Relaxed structures: amorphous Si59B21Al15Na5 oxide

A learned potential made each cell by melting and quenching, and DFT then relaxed it at 0 K.

A cell of the glass, with its volume free (Al6B8Na2O66Si22), relaxed in r2SCAN+rVV10:
104
Lattice="11.5227 0 0 0 11.5227 0 0 0 11.5227" pbc="T T T"
O 10.871 1.66 0.063
O 2.372 7.716 0.144
Al 5.815 0.654 0.336
Si 2.002 9.3 0.28
O 6.56 10.596 0.466
O 8.726 3.436 0.551
Si 9.457 4.87 0.551
O 7.992 8.688 0.58
O 2.621 1.521 0.677
O 8.304 6.034 0.751
O 10.475 7.287 0.896
B 7.651 9.995 1.027
O 3.901 3.755 1.085
Si 8.85 7.499 1.232
O 5.078 1.4 1.715
Si 3.7 2.235 1.689
Al 10.985 1.628 1.759
O 10.529 5.045 1.783
B 10.975 6.327 1.829
O 1.669 9.776 1.829
O 8.475 10.599 1.909
O 11.342 11.407 2.056
B 0.441 10.192 2.218
O 0.585 2.707 2.428
O 0.051 6.835 2.945
O 9.01 7.72 2.862
O 11.024 9.428 2.944
O 9.574 1.408 2.965
Al 9.737 11.057 2.97
O 3.099 2.171 3.18
Si 10.516 7.957 3.469
Si 1.517 2.368 3.668
Al 8.725 2.104 4.323
O 1.042 1.032 4.441
Na 4.771 1.134 4.692
O 1.645 3.629 4.683
O 9.538 10.698 4.652
O 8.764 3.789 4.776
O 7.11 1.584 5.016
O 10.411 7.949 5.048
O 4.085 4.104 5.705
O 2.869 10.698 5.704
O 6.483 4.923 5.832
Al 1.821 0.564 5.932
B 9.449 11.169 5.88
O 9.233 1.057 6.041
Si 2.624 3.445 5.963
O 0.153 6.183 6.047
Si 7.993 4.353 6.08
B 10.964 7.334 6.122
O 2.933 1.899 6.246
Si 7.688 1.541 6.551
Si 5.12 4.806 6.707
O 5.307 10.813 6.677
O 8.691 5.596 6.879
Si 3.771 10.187 6.916
O 9.401 10.409 7.022
O 7.874 3.046 7.096
O 1.877 4.275 7.128
O 3.869 8.584 7.1
O 0.748 0.458 7.267
Si 1.003 5.601 7.322
O 4.484 6.174 7.267
O 10.737 7.994 7.309
O 7.083 0.527 7.646
O 8.131 8.142 7.615
O 1.972 6.827 7.701
Si 9.523 8.984 7.767
B 6.052 11.095 7.792
Si 3.501 7.261 7.931
O 5.444 3.942 8.064
Si 8.163 6.569 8.086
O 3.306 10.776 8.332
O 11.481 5.217 8.483
O 6.762 6.089 8.724
Si 0.816 0.012 8.785
O 0.833 9.879 8.8
O 5.871 10.554 9.027
Si 6.232 4.653 9.303
O 9.25 6.543 9.257
O 9.875 9.302 9.349
O 10.933 0.408 9.526
Si 10.734 6.052 9.624
O 3.59 7.458 9.567
O 1.885 0.823 9.73
Na 8.1 11.215 9.725
O 7.544 3.86 9.778
Si 11.443 8.998 9.813
Al 4.225 10.622 9.782
O 9.228 1.894 9.897
O 0.107 7.385 9.885
O 3.252 3.066 10.169
B 10.417 1.351 10.368
O 4.463 0.716 10.569
Si 2.988 1.528 10.622
O 5.253 4.796 10.569
Si 8.1 2.702 10.747
B 2.935 6.94 10.689
O 10.446 4.991 10.799
O 2.826 5.583 10.888
O 7.022 1.617 11.132
Si 3.793 4.308 11.076
O 3.216 10.044 11.086
O 0.461 9.536 11.246

A cell of the glass, with its volume free (Al5B7Na2O63Si22), relaxed in r2SCAN+rVV10:
99
Lattice="10.9367 0 0 0 10.9367 0 0 0 10.9367" pbc="T T T"
O 1.677 9.951 0.033
Si 4.214 2.354 0.275
O 5.7 3.084 0.29
O 9.914 5.5 0.303
B 1.361 0.169 0.375
O 1.012 1.354 0.614
Al 1.248 3.104 0.619
O 2.987 3.335 0.558
O 7.498 9.268 0.576
Na 0.577 8.08 0.67
B 8.818 8.913 0.673
O 8.437 3.231 0.771
Si 6.069 8.636 0.941
Si 6.979 2.683 1.23
O 6.869 1.058 1.423
Si 9.544 4.316 1.385
O 4.233 1.294 1.52
O 5.214 9.852 1.534
O 9.201 7.94 1.551
O 0.02 3.649 1.777
Si 5.484 0.423 2.007
O 6.182 7.466 2.035
O 8.688 4.995 2.629
O 4.473 5.565 2.569
O 6.758 3.248 2.762
O 0.119 6.96 2.952
Si 5.057 6.997 3.08
Si 9.723 7.892 3.061
O 10.171 9.421 3.369
Si 3.535 4.616 3.513
O 3.896 8.036 3.487
O 5.526 0.459 3.629
O 2.988 3.115 3.591
Si 7.835 4.044 3.662
O 2.266 5.608 3.783
O 8.652 7.334 4.123
O 0.208 0.465 4.151
Si 0.853 6.223 4.214
O 9.002 3.133 4.339
O 6.966 9.304 4.305
B 10.246 10.371 4.332
O 5.945 6.936 4.488
O 4.764 4.217 4.637
O 10.778 5.145 4.788
Si 7.297 7.801 4.849
Si 6.014 10.474 4.836
O 7.061 4.699 4.945
Al 3.762 8.257 5.201
Al 3.529 2.753 5.291
O 0.999 7.464 5.254
O 2.471 1.198 5.371
Si 0.85 1.286 5.395
Si 10.064 3.828 5.362
B 5.786 4.755 5.435
O 9.485 10.291 5.472
O 0.334 2.779 5.57
O 4.669 9.808 5.565
O 6.712 0.41 6.004
O 3.523 6.75 6.013
O 2.399 9.183 6.034
O 4.676 1.581 6.122
B 1.562 8.072 6.324
Al 3.389 10.906 6.327
O 2.977 4.018 6.396
O 7.496 7.799 6.419
B 5.972 1.419 6.591
O 9.188 4.322 6.606
O 5.392 5.113 6.693
O 0.493 0.463 6.751
Si 9.841 0.071 6.909
Si 3.739 5.364 6.854
O 9.02 1.446 7.139
O 6.485 2.118 7.615
O 1.293 7.673 7.604
O 3.214 0.15 8.03
Si 7.113 7.478 7.962
Si 8.741 4.793 8.081
O 5.477 7.76 8.069
O 9.847 10.019 8.137
O 7.586 5.932 8.208
Si 7.967 1.895 8.325
O 3.132 5.733 8.33
O 10.088 5.482 8.651
Na 1.208 9.963 8.672
O 8.332 3.402 8.836
Si 2.196 6.962 8.782
O 7.742 8.553 8.941
B 4.055 0.303 9.103
O 3.138 8.192 9.259
Si 4.727 8.542 9.285
O 7.944 0.688 9.382
Al 8.624 9.986 9.393
O 4.899 10.164 9.375
O 4.051 1.446 9.85
Si 0.014 5.283 9.984
O 1.138 6.529 9.951
O 0.716 3.868 10.081
O 5.327 7.937 10.647
O 9.669 9.501 10.762

A cell of the glass, with its volume free (Al6B8Na2O64Si21), relaxed in r2SCAN+rVV10:
101
Lattice="11.1855 0 0 0 11.1855 0 0 0 11.1855" pbc="T T T"
O 7.879 1.68 0.13
O 1.508 2.898 0.147
O 8.996 10.461 0.09
O 5.161 0.068 0.226
O 10.528 1.321 0.45
O 6.016 3.567 0.368
O 10.255 5.995 0.516
O 9.892 8.473 0.925
Si 0.36 2.381 1.116
Si 9.538 4.668 1.085
B 9.106 9.578 1.125
O 10.635 3.627 1.623
Si 4.691 0.372 1.736
O 3.115 0.02 1.832
O 4.82 1.971 1.946
Si 5.489 3.44 1.911
O 4.291 4.438 2.267
O 8.402 9.778 2.271
O 1.02 1.625 2.383
O 8.629 5.081 2.35
O 5.639 10.861 2.814
Si 1.939 0.4 2.886
O 6.757 3.696 2.876
B 7.549 4.79 3.128
O 1.043 10.288 3.152
B 3.372 4.612 3.286
O 2.987 5.851 3.578
O 2.812 3.506 3.946
Si 8.47 9.42 3.857
O 2.654 0.917 4.248
O 7.308 5.649 4.153
O 7.936 7.921 4.194
O 1.09 7.917 4.293
Si 0.447 9.373 4.349
O 10.016 9.516 4.272
Si 5.975 11.133 4.375
B 8.234 6.625 4.465
O 7.459 10.482 4.597
O 5.872 1.565 4.706
Al 1.93 6.497 4.762
Si 2.502 2.337 4.986
O 9.421 6.242 5.039
O 5.187 4.291 5.238
O 4.764 10.385 5.157
O 0.749 5.347 5.277
O 9.979 3.605 5.54
Si 5.389 2.768 5.7
Si 10.422 5.172 5.675
O 1.099 2.329 5.783
O 0.86 10.016 5.795
O 3.754 2.38 6.134
O 3.137 6.612 6.189
Al 4.784 5.594 6.348
Si 10.803 2.502 6.435
O 9.999 1.126 6.708
O 5.905 6.869 6.71
Si 4.475 10.292 6.751
O 10.353 8.265 6.883
O 6.35 2.674 6.987
O 4.087 8.803 7.185
Si 0.373 9.277 7.151
O 5.977 10.6 7.297
O 3.395 0.081 7.381
O 10.445 5.49 7.387
B 6.898 7.217 7.516
Si 3.011 7.675 7.476
O 8.096 6.66 7.606
O 1.567 8.337 7.746
O 8.494 10.318 7.801
Al 3.499 1.724 7.88
O 10.942 3.218 7.886
O 4.488 4.803 7.868
Si 9.762 0.145 7.999
Al 9.716 7.095 7.953
B 11.089 4.518 8.225
O 11.097 10.43 8.202
B 6.106 2.602 8.345
Si 7.013 9.992 8.336
O 6.723 8.341 8.512
O 4.977 2.016 8.792
O 2.271 2.448 8.752
O 3.256 6.883 8.859
O 7.078 3.099 9.179
O 9.439 1.01 9.311
O 0.655 4.891 9.26
Si 4.193 5.556 9.267
O 10.198 7.456 9.583
Al 1.852 3.695 9.83
O 6.708 10.636 9.775
O 5.508 6.166 9.946
Na 1.26 6.933 10.095
O 3.274 4.657 10.23
Al 6.399 7.583 10.259
Na 3.99 2.332 10.801
Si 7.374 3.125 10.76
B 5.818 10.229 10.759
Si 9.196 0.823 10.9
O 7.925 7.21 10.936
Si 9.51 7.298 11.044
O 5.605 8.932 11.015
O 8.61 4.125 11.052

A cell of the glass, with its volume free (Al5B8NaO64Si22), relaxed in r2SCAN+rVV10:
100
Lattice="11.2219 0 0 0 11.2219 0 0 0 11.2219" pbc="T T T"
Si 2.027 3.784 0.02
O 2.67 10.93 0.022
O 6.121 2.815 0.232
Si 2.313 9.388 0.243
O 3.802 6.86 0.43
O 9.538 8.171 0.396
O 0.729 9.12 0.427
O 2.475 2.299 0.484
O 6.929 8.472 0.804
O 9.495 0.516 0.935
Si 2.994 0.902 1.07
O 4.594 0.961 1.297
O 2.197 4.777 1.273
O 9.019 3.093 1.425
Si 5.803 1.993 1.594
B 3.245 7.391 1.57
Si 8.35 8.165 1.552
O 2.934 8.738 1.621
Si 8.752 1.568 1.899
O 7.163 1.22 1.988
O 8.263 6.785 2.338
O 2.214 0.461 2.435
B 9.579 3.801 2.492
B 2.317 5.339 2.504
O 10.955 3.852 2.604
O 2.868 6.613 2.616
O 8.522 9.35 2.62
O 5.305 2.915 2.848
Na 0.758 8.805 3.328
O 9.428 1.593 3.37
O 8.799 4.39 3.409
O 1.871 4.785 3.648
Al 8.926 6.045 3.743
Si 2.215 1.01 3.969
Si 0.632 3.774 3.965
O 1.257 2.273 4.065
O 10.351 7.097 4.201
Al 8.891 9.703 4.228
O 10.425 10.563 4.226
O 3.749 1.325 4.328
Si 4.904 2.454 4.364
Si 9.757 0.734 4.687
O 8.154 0.027 4.936
O 6.184 1.747 5.043
O 1.685 11.093 4.996
O 4.315 3.662 5.231
O 11.089 4.102 5.322
O 2.145 8.561 5.356
O 8.505 6.269 5.571
Si 9.716 7.421 5.669
O 8.904 8.789 5.661
Si 6.822 0.489 5.811
O 3.198 5.967 5.814
O 5.775 10.433 5.824
O 10.296 1.497 5.934
O 5.841 5.657 5.908
Si 4.443 4.963 6.17
Si 1.919 10.017 6.153
Si 2.904 7.444 6.327
O 4.369 8.149 6.531
Al 10.416 3.111 6.603
Al 7.168 6.298 6.765
Si 4.746 9.685 6.806
O 3.313 10.435 6.931
O 10.664 7.317 6.956
O 8.761 3.417 7.147
O 0.745 9.68 7.239
O 7.252 0.856 7.278
O 6.875 7.944 7.311
O 4.281 4.537 7.745
O 1.952 7.414 7.653
Si 0.506 8.151 7.851
O 0.127 3.248 8.075
O 7.547 5.493 8.246
O 5.509 9.599 8.35
B 6.576 8.519 8.433
Si 8.244 4.095 8.486
Al 6.938 1.262 8.896
O 6.998 3.056 9.223
O 5.343 0.595 9.283
Si 4.183 5.017 9.277
O 4.045 6.647 9.317
O 11.202 8.079 9.376
B 5.4 10.528 9.53
Si 10.765 3.197 9.562
O 9.37 4.067 9.648
O 7.073 8.35 9.674
O 8.021 0.549 9.991
O 10.455 1.654 9.964
O 2.968 4.285 10.024
O 5.52 4.667 10.124
O 10.153 10.285 10.093
O 2.927 8.545 10.204
B 6.199 3.535 10.329
B 3.594 7.36 10.383
Si 9.521 0.481 10.527
O 0.525 3.807 10.697
Si 10.646 8.885 10.685
O 5.564 9.873 10.706
B 6.535 8.89 10.829

A cell of the glass, with its volume free (Al6B8Na2O66Si22), relaxed in r2SCAN+rVV10:
104
Lattice="11.174 0 0 0 11.174 0 0 0 11.174" pbc="T T T"
Al 6.747 0.02 0.098
Si 4.87 2.656 0.107
O 8.242 3.041 0.105
Si 6.904 6.898 0.142
Si 2.621 6.97 0.107
O 3.537 1.778 0.157
Si 0.683 10.617 0.182
O 6.252 1.758 0.373
Si 1.956 1.982 0.43
O 3.695 5.799 0.37
Si 4.71 9.126 0.536
Na 9.304 9.08 0.629
O 8.438 7.01 0.688
O 5.923 8.068 0.666
O 6.303 5.542 0.823
O 1.485 0.554 1.03
B 7.396 2.522 0.974
O 0.568 9.292 1.088
Na 8.957 4.857 1.274
O 1.58 3.203 1.439
O 4.762 3.646 1.391
Si 4.823 5.27 1.403
O 1.588 6.954 1.372
O 7.747 10.786 1.513
Si 0.721 8.079 2.136
O 4.265 9.539 2.06
O 7.358 2.532 2.342
O 5.358 0.464 2.543
O 10.387 7.624 2.498
Si 0.714 3.247 2.802
O 10.495 4.121 2.821
O 4.624 5.952 2.84
Si 8.4 10.393 2.897
B 4.637 10.555 2.865
O 0.216 1.747 3.014
O 10.017 10.627 3.035
O 8.137 8.787 3.078
Al 6.433 1.512 3.434
O 8.769 5.903 3.533
Si 9.114 7.516 3.497
O 1.399 8.479 3.518
Si 11.072 0.448 3.847
O 1.655 3.837 3.971
O 7.782 0.306 4.074
Si 9.913 4.889 4.175
O 4.283 10.404 4.216
O 1.273 10.898 4.267
Si 4.204 6.147 4.397
O 2.584 6.27 4.512
O 0.016 5.772 4.674
O 5.497 1.83 4.941
Si 1.506 5.155 4.922
O 4.804 7.628 4.876
Si 1.378 9.373 4.854
O 10.24 0.91 5.145
O 9.308 7.784 5.066
O 4.583 4.849 5.221
O 9.531 3.867 5.357
Si 4.29 9.084 5.358
Si 8.739 0.508 5.534
Al 4.623 0.428 5.67
O 7.06 3.978 5.681
O 2.708 8.995 5.664
O 0.097 9.243 5.814
Al 5.434 3.496 5.863
O 8.738 10.169 6.048
Si 9.737 8.877 6.145
O 8.133 1.715 6.349
O 3.196 1.038 6.362
Si 8.334 3.393 6.427
O 1.604 4.65 6.444
O 5.122 10.025 6.371
B 2.266 0.692 7.273
O 5.056 3.067 7.481
B 0.992 5.065 7.597
O 9.574 8.227 7.592
O 1.331 1.607 7.706
O 0.827 6.406 7.802
O 2.225 10.584 7.761
O 8.546 3.776 7.944
O 0.606 4.107 8.485
O 1.38 8.547 8.484
B 4.424 3.239 8.637
O 9.969 10.294 8.687
Si 1.541 2.809 8.751
O 3.062 3.334 8.75
B 1.332 7.225 8.774
B 9.807 8.918 8.758
B 1.683 9.847 8.761
O 9.724 1.816 9.336
Al 9.057 3.443 9.604
Si 9.461 0.302 9.739
O 7.229 6.797 9.743
O 5.135 3.312 9.841
O 1.818 6.665 9.923
O 9.867 8.152 9.873
O 1.483 10.391 9.991
O 7.924 11.126 10.041
Al 8.982 6.619 10.094
O 1.188 2.279 10.235
O 9.581 5.021 10.155
O 5.262 10.397 10.929
O 3.396 8.39 11.108
O 10.333 11.084 11.101

A cell of the glass, with its volume free (Al5B7Na2O61Si21), relaxed in r2SCAN+rVV10:
96
Lattice="11.068 0 0 0 11.068 0 0 0 11.068" pbc="T T T"
B 8.166 10.82 0.018
Na 4.437 2.251 0.179
Si 4.746 6.783 0.184
O 9.465 0.2 0.313
Al 2.155 5.198 0.364
O 7.765 9.591 0.356
O 10.087 7.24 0.517
O 4.924 10.939 0.451
Si 10.102 1.655 0.631
O 5.173 8.305 0.554
B 10.603 6.044 1.048
O 9.637 5.052 1.123
O 3.329 4.115 1.215
Na 10.447 9.38 1.212
O 5.372 5.784 1.282
O 0.827 5.863 1.307
O 9.225 2.761 1.417
O 0.315 1.343 1.614
B 5.497 0.03 1.724
B 9.782 3.945 1.891
O 5.638 1.365 2.042
Al 7.33 9.209 2.03
Si 4.465 4.776 2.197
O 5.889 10.082 2.477
O 7.788 7.674 2.68
O 8.559 10.267 2.687
O 5.534 3.743 2.847
O 10.519 4.004 3.035
Si 0.19 1.034 3.227
Si 5.879 2.254 3.385
O 3.729 5.63 3.356
O 10.928 10.52 3.466
O 9.715 6.271 3.847
O 9.982 1.788 3.871
O 7.375 2.155 4.008
Si 9.403 10.14 4.018
O 1.515 1.421 4.068
Si 8.563 7.392 4.05
Si 10.766 5.112 4.199
O 1.265 5.434 4.298
O 4.818 1.792 4.489
O 9.456 8.651 4.59
Si 2.855 5.285 4.677
Si 8.666 1.613 4.803
O 3.212 3.775 5.125
O 8.73 0.036 5.155
O 7.465 7.122 5.212
Si 1.552 1.263 5.706
Si 4.132 2.578 5.741
O 10.314 4.579 5.672
O 3.147 6.311 5.868
O 0.894 10.903 6.055
O 8.95 2.447 6.177
O 3.023 1.5 6.303
O 0.978 8.213 6.331
O 0.573 2.382 6.356
Si 10.311 3.237 6.522
Si 7.039 7.804 6.616
O 6.541 9.369 6.637
O 5.283 3.011 6.746
Al 1.92 6.905 6.918
Si 0.59 9.617 6.98
O 5.835 6.976 7.222
O 10.088 9.616 7.402
O 8.408 7.86 7.514
O 4.185 10.131 7.594
O 1.008 5.632 7.653
Si 5.814 10.171 7.833
O 6.586 0.529 7.95
Al 4.5 6.449 8.15
O 3.141 7.674 8.103
B 9.378 8.641 8.055
O 10.392 3.571 8.223
Al 5.47 3.839 8.271
O 1.573 9.816 8.283
O 4.064 4.825 8.375
Si 3.082 9.303 8.476
O 8.465 2.273 8.819
O 6.866 4.893 8.758
Si 0.341 4.953 8.909
Si 7.031 1.517 9.167
B 9.69 2.668 9.165
O 5.923 9.516 9.342
O 5.835 2.544 9.446
O 10.138 5.787 9.429
O 9.702 8.404 9.374
B 6.803 5.966 9.53
O 5.485 6.55 9.776
O 3.428 9.477 10.04
O 1.304 4.462 10.067
Si 9.353 7.009 10.136
O 10.442 2.327 10.236
O 7.792 6.641 10.191
O 7.339 0.667 10.497
Si 4.937 9.572 10.643
O 3.193 6.549 11.013
